Relaxed structures from a DFT study of Hf on S's site in free-standing monolayer 1T-HfS2

They can include metastable forms and reference structures, such as a clean host or a free molecule. Learned potentials proposed many of the starting structures, and made any amorphous part.

A slab (Hf37S71, charge +1, net moment 3 μB), relaxed in HSE06:
108
Lattice="21.8967 0 0 -10.9484 18.9631 0 0 0 19" pbc="T T F"
S 1.933 0.991 7.644
S 19.999 1.112 7.865
S -0.088 4.247 7.864
S 3.78 4.261 7.885
S 10.973 16.719 7.886
S 5.537 1.053 7.996
S 1.835 7.382 8.041
S -7.267 16.802 7.997
S 7.298 16.843 8.041
S 9.146 1.069 8.143
S 16.387 1.093 8.098
S 7.346 4.225 8.116
S 18.168 4.26 8.058
S -1.877 7.386 8.098
S 5.506 7.379 8.112
S -0.007 10.535 8.12
S 3.668 10.531 8.123
S 12.787 13.649 8.117
S -5.477 13.668 8.143
S -1.828 13.689 8.145
S 1.829 13.693 8.135
S 5.487 13.682 8.123
S 9.135 13.665 8.113
S -3.634 16.847 8.107
S 0.004 16.862 8.144
S 3.646 16.862 8.12
S 12.769 1.076 8.166
S 10.957 4.227 8.201
S 14.587 4.234 8.196
S 9.144 7.373 8.193
S 12.774 7.374 8.228
S 16.4 7.374 8.196
S -3.671 10.528 8.166
S 7.318 10.524 8.16
S 10.96 10.519 8.193
S 14.591 10.521 8.201
Hf 0.014 0.004 8.985
Hf 1.829 3.146 8.984
Hf 3.647 0.002 9.307
Hf 19.982 3.212 9.298
Hf 5.475 3.158 9.418
Hf 0.006 6.325 9.422
Hf -9.121 15.803 9.419
Hf 7.299 18.956 9.423
Hf 3.653 6.295 9.467
Hf 1.835 9.475 9.524
Hf -5.473 15.807 9.519
Hf 5.484 15.797 9.524
Hf 9.148 15.813 9.467
Hf -3.653 18.959 9.519
Hf 9.116 3.154 9.609
Hf 12.757 3.163 9.628
Hf 16.389 3.155 9.593
Hf 7.294 6.316 9.586
Hf -3.661 6.353 9.593
Hf -1.819 9.487 9.556
Hf 5.48 9.471 9.573
Hf 9.124 9.481 9.622
Hf 16.413 9.494 9.628
Hf -3.647 12.645 9.587
Hf 0.006 12.64 9.566
Hf 3.659 12.636 9.562
Hf 7.311 12.642 9.573
Hf 10.95 12.649 9.586
Hf -7.297 12.652 9.609
Hf -1.822 15.801 9.567
Hf 1.829 15.798 9.565
Hf -0.001 18.959 9.587
Hf 3.648 18.955 9.556
Hf 10.941 6.323 9.654
Hf 14.588 6.327 9.66
Hf 12.767 9.487 9.655
S 1.779 5.055 10.735
S 9.284 18.055 10.736
S 3.507 2.131 10.785
S -9.215 18.021 10.786
S 18.375 2.102 10.875
S -1.756 5.159 10.875
S 5.415 5.215 10.93
S 0.018 8.354 10.931
S 3.627 8.361 10.947
S 7.346 14.802 10.948
S 10.964 14.826 10.931
S 5.547 17.931 10.932
S -5.571 17.966 10.889
S 7.222 2.103 10.952
S 10.938 2.092 11.043
S 14.628 2.086 11.03
S 16.461 5.246 11.039
S 9.089 5.253 11.049
S -3.616 8.412 11.03
S 7.277 8.415 11.029
S -5.466 11.605 11.044
S -1.812 11.575 11.004
S 1.832 11.56 10.981
S 5.477 11.587 10.999
S 9.123 11.614 11.029
S 12.768 11.625 11.049
S 0.005 14.746 10.999
S -7.334 14.818 10.952
S -3.669 14.772 10.991
S 3.678 14.757 10.981
S -1.855 17.915 10.991
S 1.843 17.905 11.003
S 12.772 5.254 11.083
S 10.937 8.435 11.08
S 14.609 8.435 11.083
Hf 1.2 1.415 11.356

A slab (Hf37S71, charge +1, net moment 1 μB), relaxed in HSE06:
108
Lattice="21.8967 0 0 -10.9484 18.9631 0 0 0 19" pbc="T T F"
S 1.924 0.996 7.653
S 19.979 1.115 7.919
S -0.099 4.262 7.918
S 3.825 4.301 7.973
S 10.961 16.664 7.973
S 5.56 1.094 8.069
S 1.845 7.396 8.132
S -7.291 16.762 8.069
S 7.289 16.828 8.133
S 16.378 1.095 8.195
S 7.355 4.244 8.246
S 18.163 4.262 8.157
S -1.884 7.392 8.193
S 5.526 7.392 8.246
S -0.004 10.536 8.228
S 3.677 10.533 8.247
S 9.134 13.643 8.245
S 12.775 13.632 8.244
S -1.83 13.683 8.248
S 1.834 13.691 8.25
S 5.49 13.674 8.247
S -3.633 16.847 8.205
S 0.009 16.867 8.249
S 3.646 16.859 8.23
S 9.149 1.082 8.253
S 12.767 1.083 8.278
S 10.958 4.236 8.338
S 14.584 4.238 8.316
S 9.148 7.377 8.344
S 16.394 7.374 8.315
S -3.679 10.525 8.277
S 7.328 10.518 8.309
S 10.958 10.513 8.343
S 14.584 10.516 8.336
S -5.487 13.659 8.252
S 12.769 7.376 8.371
Hf 0.022 0.002 8.996
Hf 1.837 3.141 8.995
Hf -7.254 18.937 9.247
Hf 20.004 3.2 9.368
Hf 5.465 3.195 9.529
Hf 0.016 6.317 9.5
Hf 12.739 15.792 9.527
Hf 7.31 18.95 9.503
Hf 7.317 -0.001 9.626
Hf 3.643 6.294 9.567
Hf 1.833 9.474 9.636
Hf -5.464 15.788 9.625
Hf 5.485 15.799 9.638
Hf 9.144 15.823 9.566
Hf 10.958 0 9.696
Hf 9.111 3.158 9.741
Hf 16.401 3.151 9.696
Hf -3.652 6.344 9.695
Hf 7.301 6.328 9.728
Hf -1.815 9.477 9.66
Hf 5.474 9.473 9.708
Hf -3.645 12.634 9.694
Hf 0.007 12.638 9.674
Hf 3.659 12.637 9.686
Hf 7.307 12.648 9.707
Hf 10.942 12.636 9.726
Hf -7.302 12.653 9.74
Hf -1.818 15.799 9.656
Hf 1.831 15.799 9.675
Hf 3.658 18.957 9.662
Hf 12.762 3.162 9.754
Hf 10.95 6.319 9.805
Hf 14.599 6.32 9.788
Hf -5.481 9.49 9.752
Hf 9.122 9.482 9.781
Hf 12.775 9.481 9.804
S 3.444 2.071 10.812
S 1.776 5.044 10.795
S -9.195 18.107 10.812
S 9.292 18.062 10.797
S -5.603 17.984 10.924
S 18.396 2.093 10.957
S -1.739 5.146 10.956
S 0.017 8.343 11.028
S 5.556 17.936 11.03
S 7.214 2.095 11.056
S 14.641 2.082 11.14
S 5.395 5.198 11.056
S -3.606 8.404 11.138
S 3.62 8.356 11.065
S -1.813 11.573 11.109
S 1.826 11.559 11.096
S 5.471 11.591 11.132
S -0.001 14.749 11.102
S -7.332 14.829 11.055
S -3.669 14.778 11.092
S 3.675 14.763 11.097
S 7.347 14.81 11.064
S 10.969 14.853 11.054
S -1.86 17.912 11.092
S 1.843 17.907 11.111
S 10.941 2.085 11.164
S 9.087 5.249 11.191
S 12.783 5.247 11.218
S 16.475 5.237 11.151
S 7.27 8.412 11.179
S 10.942 8.432 11.23
S 14.621 8.43 11.217
S -5.459 11.605 11.162
S 9.124 11.622 11.178
S 12.771 11.63 11.189
Hf 1.096 1.476 11.347

A slab (Hf37S71, net moment 2 μB), relaxed in HSE06:
108
Lattice="21.8967 0 0 -10.9484 18.9631 0 0 0 19" pbc="T T F"
S 1.943 0.986 7.588
S 20.012 1.098 7.904
S -0.069 4.243 7.904
S 3.755 4.236 7.924
S 10.982 16.755 7.925
S 5.524 1.048 8.031
S -7.27 16.816 8.032
S 16.396 1.085 8.12
S 7.332 4.212 8.125
S 18.19 4.247 8.074
S -1.865 7.382 8.12
S 1.831 7.377 8.057
S 5.497 7.374 8.111
S -0.006 10.535 8.141
S 3.659 10.532 8.131
S 5.482 13.689 8.13
S 9.136 13.676 8.111
S 12.791 13.669 8.126
S 7.3 16.85 8.057
S -3.64 16.85 8.14
S 3.646 16.86 8.141
S 9.136 1.059 8.163
S 12.768 1.067 8.181
S 10.958 4.218 8.199
S 14.595 4.227 8.2
S 9.142 7.368 8.18
S 12.779 7.371 8.219
S 16.41 7.37 8.2
S -3.664 10.533 8.182
S 7.313 10.527 8.151
S 10.963 10.523 8.181
S 14.599 10.525 8.2
S -5.473 13.682 8.164
S -1.829 13.695 8.171
S 1.825 13.695 8.155
S -0.001 16.86 8.17
Hf 0.091 0.072 9.073
Hf 1.81 3.047 9.072
Hf 3.563 0.05 9.348
Hf 20.022 3.189 9.326
Hf 5.435 3.138 9.45
Hf 0.025 6.291 9.451
Hf 3.635 6.259 9.472
Hf 1.837 9.464 9.548
Hf -9.124 15.847 9.45
Hf 5.496 15.8 9.548
Hf 9.17 15.848 9.472
Hf 7.337 18.957 9.451
Hf 7.258 0.002 9.553
Hf 10.937 -0.001 9.608
Hf 16.408 3.149 9.599
Hf 9.098 3.15 9.608
Hf 12.758 3.159 9.629
Hf -3.647 6.339 9.599
Hf 7.281 6.303 9.574
Hf 10.937 6.321 9.64
Hf -5.48 9.495 9.63
Hf -1.813 9.477 9.576
Hf 5.477 9.46 9.569
Hf 9.121 9.483 9.602
Hf 12.767 9.491 9.64
Hf 0.004 12.639 9.588
Hf 3.664 12.634 9.573
Hf -7.302 12.669 9.609
Hf -3.654 12.652 9.609
Hf 7.32 12.651 9.568
Hf 10.954 12.666 9.575
Hf -5.496 15.837 9.553
Hf -1.833 15.807 9.603
Hf 1.83 15.801 9.588
Hf 3.659 18.955 9.575
Hf 14.594 6.323 9.654
S 1.788 5.068 10.784
S 9.278 18.041 10.785
S 3.539 2.145 10.865
S 18.377 2.104 10.903
S -1.757 5.156 10.904
S 5.422 5.229 10.943
S 10.955 14.814 10.943
S -9.212 17.987 10.865
S -5.589 17.976 10.926
S 7.23 2.108 10.978
S 14.631 2.092 11.038
S 16.46 5.246 11.043
S 9.091 5.259 11.042
S -3.62 8.407 11.038
S 0.02 8.355 10.952
S 3.636 8.36 10.952
S 7.283 8.415 11.017
S -1.813 11.573 11.023
S 1.837 11.56 10.997
S 5.484 11.583 10.997
S 9.126 11.609 11.017
S 12.765 11.621 11.043
S 0.007 14.745 11.023
S -7.335 14.808 10.979
S -3.674 14.772 11.018
S 3.68 14.753 10.997
S 7.351 14.795 10.952
S -1.856 17.92 11.018
S 1.844 17.907 11.022
S 5.547 17.929 10.951
S 10.939 2.1 11.051
S 12.771 5.258 11.076
S 10.936 8.435 11.064
S 14.605 8.434 11.076
S -5.473 11.6 11.052
Hf 1.246 1.389 11.412

A slab (Hf37S71), relaxed in HSE06:
108
Lattice="21.8967 0 0 -10.9484 18.9631 0 0 0 19" pbc="T T F"
S 19.917 1.088 7.908
S -0.108 4.332 7.908
S 3.911 4.389 7.875
S 10.928 16.542 7.875
S 5.503 0.999 8.137
S 16.35 1.08 8.147
S -1.884 7.424 8.147
S 1.855 7.442 8.071
S 5.552 7.438 8.12
S 9.107 13.596 8.119
S 7.255 16.797 8.07
S -7.237 16.86 8.137
S 9.127 1.048 8.24
S 12.75 1.062 8.243
S 7.377 4.221 8.158
S 10.977 4.208 8.25
S 18.252 4.211 8.176
S 9.175 7.372 8.207
S 16.428 7.365 8.25
S 7.327 10.518 8.178
S 10.976 10.492 8.205
S 14.617 10.513 8.248
S -3.668 10.551 8.241
S -0.029 10.569 8.184
S 3.674 10.557 8.162
S 12.806 13.625 8.157
S -5.468 13.696 8.239
S -1.847 13.711 8.249
S 1.803 13.708 8.204
S 5.467 13.663 8.161
S -3.65 16.857 8.247
S -0.025 16.868 8.249
S 3.605 16.864 8.184
S 14.608 4.213 8.25
S 12.802 7.357 8.252
S 1.734 1.106 8.367
Hf 1.926 3.509 9.02
Hf 10.698 18.701 9.022
Hf -1.745 3.115 9.486
Hf 5.424 3.138 9.488
Hf 0.004 6.398 9.455
Hf 3.738 6.408 9.506
Hf 1.831 9.515 9.547
Hf 9.093 15.683 9.505
Hf 5.448 15.781 9.547
Hf -9.13 15.857 9.488
Hf 7.234 18.921 9.455
Hf 14.575 0.003 9.641
Hf 16.453 3.155 9.637
Hf -3.63 6.298 9.637
Hf 7.322 6.298 9.596
Hf -1.838 9.5 9.64
Hf 5.512 9.497 9.617
Hf 3.642 12.646 9.608
Hf 7.305 12.602 9.615
Hf 10.98 12.634 9.594
Hf -0.013 12.657 9.648
Hf -5.502 15.811 9.65
Hf 1.805 15.806 9.649
Hf -7.264 18.943 9.648
Hf 7.279 0.02 9.651
Hf 10.933 0.009 9.696
Hf 9.093 3.16 9.66
Hf 12.771 3.162 9.694
Hf 10.961 6.311 9.671
Hf 14.615 6.311 9.689
Hf -5.477 9.482 9.692
Hf 9.15 9.466 9.651
Hf 12.787 9.476 9.67
Hf -7.313 12.669 9.658
Hf -3.665 12.651 9.695
Hf -1.847 15.815 9.693
S 3.503 2.3 10.829
S 1.829 5.231 10.803
S -9.363 17.94 10.829
S 9.157 17.923 10.803
S 18.379 2.045 10.944
S -1.706 5.186 10.944
Hf 1.195 1.417 10.957
S 7.237 2.143 11.045
S 5.453 5.284 10.966
S 0.034 8.398 10.988
S 3.645 8.423 10.996
S 1.833 11.572 11.042
S 9.129 11.591 11.05
S 3.668 14.75 11.042
S -7.361 14.785 11.044
S 7.301 14.754 10.995
S 10.923 14.758 10.965
S 5.518 17.895 10.988
S 10.946 2.113 11.115
S 14.646 2.089 11.088
S 16.477 5.236 11.094
S 9.107 5.274 11.086
S 12.787 5.263 11.125
S -3.61 8.396 11.087
S 7.299 8.422 11.051
S 10.955 8.425 11.104
S 14.609 8.419 11.124
S -5.481 11.587 11.113
S -1.814 11.581 11.096
S 5.471 11.591 11.052
S 12.759 11.6 11.084
S 0.005 14.746 11.1
S -3.676 14.763 11.114
S -5.516 17.933 11.123
S -1.85 17.925 11.115
S 1.837 17.904 11.097

A slab (Hf37S71, net moment 4 μB), relaxed in HSE06:
108
Lattice="21.8967 0 0 -10.9484 18.9631 0 0 0 19" pbc="T T F"
S 1.954 0.979 7.658
S 19.963 1.125 7.92
S -0.117 4.273 7.92
S 3.784 4.265 7.897
S 10.971 16.714 7.897
S 5.539 1.057 8.051
S 1.824 7.39 8.081
S 5.508 7.379 8.138
S 9.137 13.665 8.138
S -7.27 16.798 8.05
S 7.285 16.849 8.082
S 9.143 1.065 8.206
S 12.769 1.075 8.232
S 16.384 1.097 8.157
S 7.343 4.217 8.163
S 18.218 4.23 8.153
S -1.882 7.386 8.156
S 9.149 7.367 8.225
S -3.67 10.528 8.23
S -0.019 10.539 8.174
S 3.66 10.536 8.156
S 7.319 10.524 8.182
S 10.968 10.517 8.225
S -5.475 13.673 8.205
S -1.835 13.694 8.211
S 1.819 13.7 8.188
S 5.479 13.687 8.156
S 12.792 13.656 8.163
S -3.638 16.85 8.172
S -0.003 16.866 8.212
S 3.637 16.871 8.176
S 10.962 4.218 8.254
S 14.599 4.226 8.264
S 12.785 7.367 8.275
S 16.412 7.367 8.263
S 14.601 10.521 8.253
Hf 0.001 0.018 8.988
Hf 1.81 3.15 8.987
Hf 3.628 0.013 9.337
Hf 18.253 -0.001 9.484
Hf 5.462 3.163 9.466
Hf 20.063 3.166 9.457
Hf 0.004 6.316 9.482
Hf 3.639 6.285 9.489
Hf 9.15 15.83 9.489
Hf 12.765 15.812 9.465
Hf 7.284 0 9.589
Hf 14.608 0.005 9.628
Hf 7.291 6.316 9.616
Hf -1.824 9.471 9.626
Hf 1.83 9.471 9.566
Hf 5.475 9.468 9.595
Hf 9.126 9.48 9.644
Hf 0.001 12.636 9.625
Hf 3.656 12.639 9.599
Hf 7.311 12.649 9.595
Hf 10.949 12.651 9.615
Hf -5.481 15.816 9.589
Hf -1.828 15.804 9.639
Hf 1.83 15.805 9.626
Hf 5.486 15.803 9.567
Hf 10.947 0.001 9.657
Hf 9.12 3.153 9.662
Hf 12.783 3.159 9.692
Hf 16.439 3.156 9.66
Hf -3.638 6.309 9.659
Hf 10.949 6.318 9.695
Hf 14.608 6.315 9.715
Hf -5.468 9.474 9.69
Hf 12.777 9.483 9.695
Hf -7.294 12.648 9.661
Hf -3.652 12.643 9.655
S 3.468 2.132 10.813
S 1.791 5.047 10.772
S 9.298 18.05 10.773
S -9.236 18.054 10.813
S -5.587 17.974 10.946
S 7.208 2.116 11.01
S 18.372 2.068 10.972
S -1.729 5.179 10.971
S 5.41 5.223 10.964
S 0.028 8.36 10.989
S 3.633 8.358 10.979
S 1.839 11.56 11.027
S 5.481 11.584 11.025
S -7.352 14.823 11.009
S 3.681 14.751 11.028
S 7.351 14.797 10.98
S 10.956 14.826 10.964
S 5.547 17.919 10.991
S 10.934 2.097 11.105
S 14.633 2.088 11.102
S 16.464 5.244 11.119
S 9.086 5.261 11.091
S 12.772 5.258 11.136
S -3.615 8.407 11.101
S 7.276 8.418 11.053
S 10.932 8.438 11.115
S 14.605 8.434 11.136
S -5.472 11.606 11.104
S -1.812 11.576 11.068
S 9.121 11.613 11.053
S 12.76 11.624 11.091
S 0.005 14.746 11.062
S -3.675 14.774 11.059
S -1.859 17.919 11.06
S 1.842 17.905 11.07
Hf 1.103 1.47 11.342

A slab (Hf37S71, charge -1, net moment 1 μB), relaxed in r2SCAN+rVV10:
108
Lattice="21.7999 0 0 -10.8999 18.8793 0 0 0 19" pbc="T T F"
S 1.927 0.983 7.594
S 19.924 1.088 7.918
S -0.065 4.226 7.917
S 3.754 4.23 7.934
S 10.928 16.662 7.935
S 5.523 1.041 8.026
S -7.225 16.723 8.025
S 16.32 1.076 8.139
S 7.3 4.194 8.137
S 18.104 4.23 8.081
S 1.829 7.349 8.076
S 5.472 7.345 8.137
S -1.856 7.353 8.138
S 9.091 13.615 8.137
S 12.734 13.607 8.136
S 7.266 16.768 8.077
S 9.101 1.052 8.18
S 12.712 1.059 8.204
S 10.911 4.199 8.218
S 14.529 4.207 8.218
S 9.101 7.337 8.204
S 12.721 7.339 8.239
S 16.338 7.338 8.217
S -3.645 10.487 8.202
S 0 10.489 8.169
S 3.647 10.485 8.165
S 7.282 10.48 8.184
S 10.913 10.476 8.204
S 14.535 10.477 8.217
S -5.445 13.619 8.179
S -1.815 13.63 8.196
S 1.821 13.632 8.189
S 5.46 13.626 8.166
S -3.615 16.771 8.159
S 0.005 16.782 8.197
S 3.633 16.781 8.17
Hf 0.108 0.05 9.081
Hf 1.828 3.03 9.074
Hf 3.57 0.037 9.338
Hf 19.928 3.176 9.326
Hf 5.381 3.107 9.483
Hf 3.622 6.216 9.507
Hf 0.038 6.253 9.471
Hf -9.085 15.814 9.483
Hf 9.146 15.784 9.507
Hf 7.321 18.866 9.472
Hf 7.217 0.006 9.571
Hf 10.885 0 9.638
Hf 9.033 3.135 9.625
Hf 16.334 3.13 9.617
Hf -3.627 6.315 9.617
Hf 7.241 6.259 9.595
Hf -1.802 9.43 9.601
Hf 1.833 9.412 9.583
Hf 5.457 9.41 9.609
Hf 9.081 9.442 9.637
Hf -7.283 12.637 9.624
Hf -3.642 12.599 9.637
Hf 0.004 12.582 9.624
Hf 3.653 12.575 9.614
Hf 7.297 12.597 9.609
Hf 10.917 12.627 9.594
Hf -1.831 15.74 9.631
Hf 1.823 15.731 9.624
Hf 5.483 15.732 9.585
Hf -5.482 15.772 9.571
Hf 3.649 18.87 9.602
Hf 12.69 3.143 9.653
Hf 10.884 6.292 9.662
Hf 14.53 6.295 9.674
Hf -5.461 9.464 9.652
Hf 12.709 9.455 9.661
S 1.774 5.042 10.811
S 9.236 17.968 10.815
S 3.505 2.12 10.871
S 18.302 2.099 10.922
S -1.75 5.126 10.92
S -9.163 17.927 10.872
S -5.565 17.897 10.95
S 7.201 2.09 11.011
S 5.398 5.198 10.983
S 0.019 8.312 10.983
S 3.622 8.318 10.994
S 1.829 11.505 11.037
S 5.463 11.53 11.04
S -7.292 14.743 11.011
S -3.657 14.707 11.048
S 3.667 14.689 11.038
S 7.324 14.73 10.995
S 10.914 14.752 10.984
S -1.849 17.839 11.049
S 5.527 17.853 10.984
S 10.889 2.092 11.08
S 14.569 2.083 11.066
S 9.049 5.231 11.071
S 12.715 5.235 11.103
S 16.387 5.223 11.065
S -3.603 8.366 11.065
S 7.253 8.37 11.053
S 10.893 8.395 11.096
S 14.541 8.397 11.103
S -5.451 11.549 11.079
S -1.807 11.519 11.056
S 9.095 11.559 11.053
S 12.711 11.573 11.07
S 0.008 14.679 11.06
S 1.837 17.831 11.057
Hf 1.229 1.386 11.406

A slab (Hf37S71, charge -1, net moment 3 μB), relaxed in r2SCAN+rVV10:
108
Lattice="21.7999 0 0 -10.8999 18.8793 0 0 0 19" pbc="T T F"
S 1.952 0.969 7.611
S 19.891 1.105 7.958
S -0.095 4.248 7.956
S 3.755 4.237 7.972
S 10.925 16.658 7.977
S 5.519 1.057 8.085
S 1.819 7.354 8.144
S -7.24 16.716 8.087
S 7.258 16.774 8.145
S 9.104 1.06 8.247
S 16.315 1.083 8.201
S 7.305 4.2 8.217
S 18.123 4.22 8.172
S 5.476 7.346 8.209
S -1.865 7.356 8.202
S -0.01 10.49 8.236
S 3.644 10.487 8.235
S -5.45 13.611 8.249
S 5.457 13.627 8.235
S 9.093 13.611 8.21
S 12.731 13.601 8.22
S -3.618 16.772 8.21
S 3.628 16.789 8.236
S 12.713 1.067 8.279
S 10.91 4.205 8.302
S 14.526 4.211 8.3
S 9.1 7.339 8.292
S 12.719 7.341 8.327
S 16.333 7.34 8.301
S -3.651 10.483 8.281
S 7.281 10.481 8.261
S 10.911 10.476 8.293
S 14.53 10.476 8.304
S -1.821 13.629 8.265
S 1.818 13.634 8.255
S 0.002 16.787 8.264
Hf 0.071 0.073 9.08
Hf 1.792 3.052 9.073
Hf 3.571 0.035 9.345
Hf 18.2 0.004 9.535
Hf -1.819 3.147 9.454
Hf 5.409 3.134 9.53
Hf 0.014 6.262 9.533
Hf -9.095 15.775 9.534
Hf 3.608 6.226 9.557
Hf 1.826 9.416 9.649
Hf 5.475 15.736 9.65
Hf -5.467 15.764 9.633
Hf 9.129 15.792 9.56
Hf -3.668 18.877 9.632
Hf 10.892 0.002 9.706
Hf 14.549 0.001 9.68
Hf 9.062 3.138 9.707
Hf 12.716 3.144 9.737
Hf 16.362 3.141 9.689
Hf -3.622 6.285 9.691
Hf 7.244 6.277 9.682
Hf -5.448 9.441 9.739
Hf -1.81 9.425 9.682
Hf 5.447 9.416 9.681
Hf 9.078 9.443 9.72
Hf -7.27 12.609 9.71
Hf -3.64 12.592 9.708
Hf 0.003 12.578 9.693
Hf 3.646 12.579 9.684
Hf 7.286 12.602 9.681
Hf 10.901 12.614 9.683
Hf -1.823 15.736 9.691
Hf 1.825 15.734 9.692
Hf 10.89 6.291 9.754
Hf 14.535 6.292 9.76
Hf 12.713 9.45 9.755
S 3.478 2.104 10.891
S 1.768 5.007 10.854
S -9.164 17.963 10.896
S 9.262 17.99 10.858
S 18.298 2.08 11.007
S -1.734 5.139 11.006
S 5.382 5.193 11.038
S 10.909 14.768 11.041
S -5.577 17.905 10.988
S 7.181 2.096 11.066
S 14.573 2.086 11.148
S 0.02 8.309 11.052
S 3.611 8.311 11.063
S -3.603 8.362 11.15
S 7.244 8.374 11.136
S -1.808 11.522 11.132
S 1.827 11.507 11.106
S 5.457 11.533 11.114
S 9.086 11.565 11.137
S -3.662 14.713 11.111
S 0.002 14.683 11.129
S 3.664 14.69 11.106
S 7.324 14.742 11.064
S -7.308 14.759 11.069
S -1.856 17.841 11.11
S 1.834 17.831 11.13
S 5.53 17.854 11.052
S 10.886 2.088 11.156
S 9.045 5.23 11.157
S 12.718 5.233 11.19
S 16.392 5.219 11.155
S 10.887 8.398 11.187
S 14.543 8.394 11.191
S -5.448 11.554 11.159
S 12.709 11.577 11.159
Hf 1.107 1.463 11.389

A slab (Hf37S71, charge -1, net moment 3 μB), relaxed in HSE06:
108
Lattice="21.8967 0 0 -10.9484 18.9631 0 0 0 19" pbc="T T F"
S 1.981 0.963 7.6
S 19.968 1.118 7.974
S 3.766 4.243 7.958
S -0.107 4.271 7.975
S 10.982 16.742 7.958
S 5.539 1.053 8.098
S 1.822 7.386 8.127
S -7.266 16.8 8.098
S 7.287 16.853 8.127
S 16.389 1.091 8.207
S 7.334 4.207 8.205
S 18.233 4.222 8.203
S -1.874 7.385 8.207
S 5.502 7.376 8.176
S -0.016 10.538 8.23
S 3.655 10.536 8.205
S 7.315 10.526 8.223
S 1.818 13.699 8.245
S 5.477 13.69 8.205
S 9.136 13.671 8.176
S 12.797 13.669 8.204
S -3.638 16.85 8.229
S 3.638 16.868 8.23
S 9.139 1.057 8.255
S 12.769 1.068 8.28
S 10.962 4.213 8.294
S 14.603 4.221 8.303
S 9.148 7.365 8.259
S 12.787 7.366 8.31
S 16.419 7.366 8.303
S -3.664 10.531 8.28
S 10.969 10.519 8.259
S 14.606 10.523 8.294
S -5.469 13.681 8.255
S -1.832 13.696 8.268
S -0.005 16.863 8.268
Hf 0.081 0.099 9.075
Hf 1.78 3.041 9.076
Hf 3.547 0.06 9.372
Hf 18.292 0.004 9.535
Hf -1.778 3.133 9.516
Hf 5.415 3.14 9.518
Hf 3.618 6.244 9.523
Hf 0.018 6.28 9.535
Hf -9.135 15.864 9.517
Hf 9.175 15.869 9.523
Hf 7.248 0.003 9.645
Hf 7.275 6.3 9.643
Hf 1.834 9.457 9.625
Hf 5.472 9.455 9.637
Hf 7.321 12.658 9.637
Hf 10.955 12.673 9.643
Hf -5.502 15.845 9.645
Hf 5.5 15.807 9.625
Hf 10.938 0.004 9.709
Hf 14.62 0.005 9.679
Hf 9.101 3.15 9.696
Hf 12.785 3.156 9.731
Hf 16.464 3.153 9.696
Hf -3.621 6.289 9.696
Hf 10.943 6.315 9.725
Hf 14.612 6.313 9.746
Hf -5.464 9.474 9.731
Hf -1.818 9.46 9.679
Hf 9.122 9.483 9.675
Hf 12.776 9.489 9.725
Hf -3.658 12.649 9.709
Hf 0 12.633 9.682
Hf 3.662 12.635 9.653
Hf -7.3 12.667 9.695
Hf -1.835 15.809 9.702
Hf 1.832 15.807 9.682
S 1.796 5.05 10.838
S 9.298 18.044 10.838
S 3.494 2.137 10.895
S -9.227 18.029 10.895
S 18.373 2.067 11.026
S -1.727 5.179 11.026
S 5.41 5.228 11.007
S 0.029 8.357 11.04
S 3.639 8.352 11.021
S 7.359 14.797 11.02
S 10.95 14.825 11.006
S 5.55 17.92 11.04
S -5.604 17.985 11
S 7.212 2.117 11.058
S 10.934 2.103 11.147
S 14.636 2.093 11.142
S 9.086 5.263 11.125
S -3.618 8.402 11.142
S 7.28 8.414 11.088
S 10.933 8.437 11.145
S -5.478 11.603 11.147
S -1.813 11.574 11.12
S 1.842 11.558 11.081
S 5.488 11.581 11.068
S 9.127 11.612 11.088
S 12.758 11.624 11.125
S 0.007 14.745 11.118
S 3.685 14.749 11.08
S -7.351 14.819 11.058
S -3.679 14.774 11.113
S -1.862 17.923 11.113
S 1.843 17.907 11.12
S 16.465 5.243 11.156
S 12.772 5.262 11.171
S 14.603 8.432 11.171
Hf 1.127 1.456 11.4
